Relaxed surfaces of Ti2ZnSb3 (C2/m)

Miller indices refer to the conventional cell with roughly a = 14.1 Å, b = 3.9 Å, c = 9.5 Å, beta = 98.9°. A slab's termination, or an adsorbate's site, needn't be the most stable one. Unless it was free, the lattice is the bulk crystal's, which may come from another functional.

A (201) slab with H added as an adsorbate (1 H, 24 Sb, 16 Ti and 8 Zn atoms), relaxed in r2SCAN with the first 25 atoms held:
49
Lattice="7.9082 0 0 -1.977 12.6965 0 0 0 25.1099" pbc="T T F"
Sb 1.942 4.631 6.229
Sb 5.967 4.626 6.221
Ti 3.954 2.966 7.118
Zn 5.933 12.6 7.107
Ti 0.003 2.807 7.169
Sb 2.206 0.972 7.737
Sb 5.701 0.967 7.723
Ti -0.011 5.789 7.782
Ti 3.966 5.799 7.77
Sb 5.931 10.185 7.809
Sb 1.98 10.644 7.81
Zn 0.113 8.779 8.809
Zn 3.844 8.771 8.807
Sb 1.975 6.897 9.435
Sb 5.934 6.909 9.444
Sb 0.009 3.779 9.647
Ti -0.009 11.467 9.602
Ti 3.964 11.463 9.605
Sb 3.946 3.803 9.663
Ti 1.97 1.926 10.387
Ti 5.94 1.93 10.359
Sb -0.006 0.084 11.099
Sb 3.962 0.088 11.099
Zn 1.967 4.7 11.343
Zn 5.942 4.752 11.267
Sb 0.019 9.368 11.511
Sb 3.931 9.365 11.503
Ti 5.929 7.53 12.217
Ti 1.978 7.519 12.255
Sb -0.007 5.686 12.945
Sb 3.963 5.636 12.966
Ti 1.969 10.74 13.01
Ti 5.927 10.671 12.985
Sb 1.99 2.517 13.139
Sb 5.909 2.532 13.125
Zn -0.105 0.693 13.792
Zn 4.082 0.777 14.409
Sb -0.031 11.874 14.745
Ti 0.002 3.651 14.765
Sb 3.974 11.51 14.787
Ti 3.953 3.534 14.872
Sb 2.202 8.507 14.889
Sb 5.716 8.471 14.866
Ti 0.008 6.644 15.432
Ti 3.947 6.502 15.504
H 4.016 1.876 15.727
Zn -0.007 9.519 15.659
Sb 1.937 4.808 16.336
Sb 5.971 4.819 16.331

A (201) slab with H added as an adsorbate (1 H, 24 Sb, 16 Ti and 8 Zn atoms), relaxed in r2SCAN with the first 25 atoms held:
49
Lattice="7.9082 0 0 -1.977 12.6965 0 0 0 25.1099" pbc="T T F"
Sb 1.942 4.631 6.229
Sb 5.967 4.626 6.221
Ti 3.954 2.966 7.118
Zn 5.933 12.6 7.107
Ti 0.003 2.807 7.169
Sb 2.206 0.972 7.737
Sb 5.701 0.967 7.723
Ti -0.011 5.789 7.782
Ti 3.966 5.799 7.77
Sb 5.931 10.185 7.809
Sb 1.98 10.644 7.81
Zn 0.113 8.779 8.809
Zn 3.844 8.771 8.807
Sb 1.975 6.897 9.435
Sb 5.934 6.909 9.444
Sb 0.009 3.779 9.647
Ti -0.009 11.467 9.602
Ti 3.964 11.463 9.605
Sb 3.946 3.803 9.663
Ti 1.97 1.926 10.387
Ti 5.94 1.93 10.359
Sb -0.006 0.084 11.099
Sb 3.962 0.088 11.099
Zn 1.967 4.7 11.343
Zn 5.942 4.752 11.267
Sb 0.007 9.348 11.491
Sb 3.948 9.317 11.472
Ti 5.962 7.501 12.226
Ti 1.948 7.494 12.251
Sb 3.963 5.629 12.932
Ti 1.996 10.684 12.918
Ti 5.911 10.681 12.918
Sb -0.008 5.674 13.01
Sb 1.969 2.514 13.212
Sb 5.938 2.522 13.202
Zn 3.982 0.642 13.848
Zn -0.028 0.631 13.85
Sb 2.178 8.555 14.792
Sb 5.725 8.55 14.781
Sb 3.956 11.507 14.755
Sb 0.004 11.606 14.807
Ti 0 3.664 14.866
Ti 3.957 3.656 14.853
Ti 3.952 6.56 15.43
Ti -0.002 6.725 15.559
Zn -0.005 9.324 16.111
Sb 1.959 4.88 16.362
Sb 5.947 4.882 16.367
H -0.004 7.9 17.078

A (201) slab with CH3 added as an adsorbate (1 C, 3 H, 24 Sb, 16 Ti and 8 Zn atoms), relaxed in r2SCAN with the first 25 atoms held:
52
Lattice="7.9082 0 0 -1.977 12.6965 0 0 0 25.1099" pbc="T T F"
Sb 1.942 4.631 6.229
Sb 5.967 4.626 6.221
Ti 3.954 2.966 7.118
Zn 5.933 12.6 7.107
Ti 0.003 2.807 7.169
Sb 2.206 0.972 7.737
Sb 5.701 0.967 7.723
Ti -0.011 5.789 7.782
Ti 3.966 5.799 7.77
Sb 5.931 10.185 7.809
Sb 1.98 10.644 7.81
Zn 0.113 8.779 8.809
Zn 3.844 8.771 8.807
Sb 1.975 6.897 9.435
Sb 5.934 6.909 9.444
Sb 0.009 3.779 9.647
Ti -0.009 11.467 9.602
Ti 3.964 11.463 9.605
Sb 3.946 3.803 9.663
Ti 1.97 1.926 10.387
Ti 5.94 1.93 10.359
Sb -0.006 0.084 11.099
Sb 3.962 0.088 11.099
Zn 1.967 4.7 11.343
Zn 5.942 4.752 11.267
Sb 3.93 9.346 11.489
Sb 0.021 9.351 11.497
Ti 5.925 7.519 12.222
Ti 1.981 7.508 12.256
Sb -0.008 5.682 12.939
Ti 5.926 10.666 12.937
Sb 3.962 5.603 12.982
Ti 1.976 10.731 12.977
Sb 1.996 2.519 13.162
Sb 5.895 2.523 13.162
Zn -0.097 0.686 13.801
Zn 4.059 0.757 14.351
Sb -0.038 11.819 14.707
Ti 0 3.677 14.773
Sb 5.713 8.513 14.841
Sb 3.988 11.481 14.759
Sb 2.204 8.547 14.861
Ti 3.952 3.463 14.965
Ti 0.013 6.71 15.398
Ti 3.944 6.537 15.479
Zn -0.006 9.518 15.761
C 3.905 1.712 16.34
Sb 1.918 4.882 16.328
Sb 6 4.906 16.323
H 4.49 0.85 16.675
H 2.886 1.597 16.706
H 4.375 2.548 16.899

A (201) slab with CH3 added as an adsorbate (1 C, 3 H, 24 Sb, 16 Ti and 8 Zn atoms), relaxed in r2SCAN with the first 25 atoms held:
52
Lattice="7.9082 0 0 -1.977 12.6965 0 0 0 25.1099" pbc="T T F"
Sb 1.942 4.631 6.229
Sb 5.967 4.626 6.221
Ti 3.954 2.966 7.118
Zn 5.933 12.6 7.107
Ti 0.003 2.807 7.169
Sb 2.206 0.972 7.737
Sb 5.701 0.967 7.723
Ti -0.011 5.789 7.782
Ti 3.966 5.799 7.77
Sb 5.931 10.185 7.809
Sb 1.98 10.644 7.81
Zn 0.113 8.779 8.809
Zn 3.844 8.771 8.807
Sb 1.975 6.897 9.435
Sb 5.934 6.909 9.444
Sb 0.009 3.779 9.647
Ti -0.009 11.467 9.602
Ti 3.964 11.463 9.605
Sb 3.946 3.803 9.663
Ti 1.97 1.926 10.387
Ti 5.94 1.93 10.359
Sb -0.006 0.084 11.099
Sb 3.962 0.088 11.099
Zn 1.967 4.7 11.343
Zn 5.942 4.752 11.267
Sb 0.009 9.349 11.498
Sb 3.941 9.35 11.488
Ti 1.981 7.514 12.25
Ti 5.925 7.516 12.221
Sb -0.007 5.679 12.946
Sb 3.961 5.63 12.975
Ti 1.971 10.69 12.974
Ti 5.931 10.677 12.958
Sb 1.99 2.539 13.193
Sb 5.923 2.552 13.194
Zn 4.055 0.666 13.815
Zn 7.794 0.681 13.804
Sb -0.024 11.883 14.729
Ti 0.009 3.708 14.825
Sb 5.695 8.52 14.847
Sb 3.968 11.49 14.769
Sb 2.209 8.534 14.864
Ti 3.954 3.454 15.044
Ti 0.001 6.709 15.408
Ti 3.952 6.533 15.487
Zn -0.008 9.539 15.646
Sb 1.917 4.915 16.367
Sb 5.996 4.919 16.36
H 4.821 1.318 16.538
H 3.046 1.416 16.579
C 3.969 2.005 16.58
H 4.024 2.535 17.536

A (201) slab with CH3 added as an adsorbate (1 C, 3 H, 24 Sb, 16 Ti and 8 Zn atoms), relaxed in r2SCAN with the first 25 atoms held:
52
Lattice="7.9082 0 0 -1.977 12.6965 0 0 0 25.1099" pbc="T T F"
Sb 1.942 4.631 6.229
Sb 5.967 4.626 6.221
Ti 3.954 2.966 7.118
Zn 5.933 12.6 7.107
Ti 0.003 2.807 7.169
Sb 2.206 0.972 7.737
Sb 5.701 0.967 7.723
Ti -0.011 5.789 7.782
Ti 3.966 5.799 7.77
Sb 5.931 10.185 7.809
Sb 1.98 10.644 7.81
Zn 0.113 8.779 8.809
Zn 3.844 8.771 8.807
Sb 1.975 6.897 9.435
Sb 5.934 6.909 9.444
Sb 0.009 3.779 9.647
Ti -0.009 11.467 9.602
Ti 3.964 11.463 9.605
Sb 3.946 3.803 9.663
Ti 1.97 1.926 10.387
Ti 5.94 1.93 10.359
Sb -0.006 0.084 11.099
Sb 3.962 0.088 11.099
Zn 1.967 4.7 11.343
Zn 5.942 4.752 11.267
Sb 0.008 9.345 11.493
Sb 3.947 9.326 11.469
Ti 1.965 7.502 12.246
Ti 5.944 7.51 12.219
Sb 3.963 5.633 12.931
Ti 1.996 10.682 12.922
Ti 5.911 10.677 12.92
Sb -0.008 5.696 13.011
Sb 1.964 2.511 13.214
Sb 5.944 2.522 13.198
Zn 3.98 0.64 13.849
Zn -0.026 0.621 13.851
Sb 3.955 11.502 14.749
Ti 3.959 3.653 14.837
Sb 2.121 8.546 14.803
Sb 5.779 8.542 14.791
Sb 0.004 11.572 14.777
Ti -0.002 3.695 14.863
Ti 3.953 6.578 15.421
Ti 0.003 6.712 15.558
Zn -0.01 9.39 16.28
Sb 1.976 4.876 16.361
Sb 5.93 4.878 16.367
H -0.005 7.124 17.845
C -0.006 8.227 17.91
H -0.902 8.477 18.478
H 0.889 8.48 18.478

A (201) slab (24 Sb, 16 Ti and 8 Zn atoms), relaxed in r2SCAN with the first 25 atoms held:
48
Lattice="7.9082 0 0 -1.977 12.6965 0 0 0 25.1099" pbc="T T F"
Sb 1.942 4.631 6.229
Sb 5.967 4.626 6.221
Ti 3.954 2.966 7.118
Zn 5.933 12.6 7.107
Ti 0.003 2.807 7.169
Sb 2.206 0.972 7.737
Sb 5.701 0.967 7.723
Ti -0.011 5.789 7.782
Ti 3.966 5.799 7.77
Sb 5.931 10.185 7.809
Sb 1.98 10.644 7.81
Zn 0.113 8.779 8.809
Zn 3.844 8.771 8.807
Sb 1.975 6.897 9.435
Sb 5.934 6.909 9.444
Sb 0.009 3.779 9.647
Ti -0.009 11.467 9.602
Ti 3.964 11.463 9.605
Sb 3.946 3.803 9.663
Ti 1.97 1.926 10.387
Ti 5.94 1.93 10.359
Sb -0.006 0.084 11.099
Sb 3.962 0.088 11.099
Zn 1.967 4.7 11.343
Zn 5.942 4.752 11.267
Sb 0.006 9.362 11.508
Sb 3.947 9.359 11.51
Ti 5.937 7.519 12.223
Ti 1.969 7.517 12.251
Sb 3.962 5.645 12.95
Sb -0.008 5.669 12.966
Ti 1.968 10.684 13.002
Ti 5.941 10.681 13.008
Sb 1.975 2.54 13.166
Sb 5.932 2.555 13.176
Zn 4.067 0.679 13.801
Zn 7.793 0.673 13.801
Ti 3.942 3.649 14.843
Ti 0.011 3.659 14.828
Sb 3.953 11.503 14.796
Sb 0.001 11.959 14.796
Sb 2.204 8.482 14.889
Sb 5.701 8.474 14.872
Ti -0.002 6.64 15.446
Ti 3.953 6.483 15.497
Zn -0.006 9.546 15.504
Sb 1.94 4.821 16.393
Sb 5.967 4.818 16.381
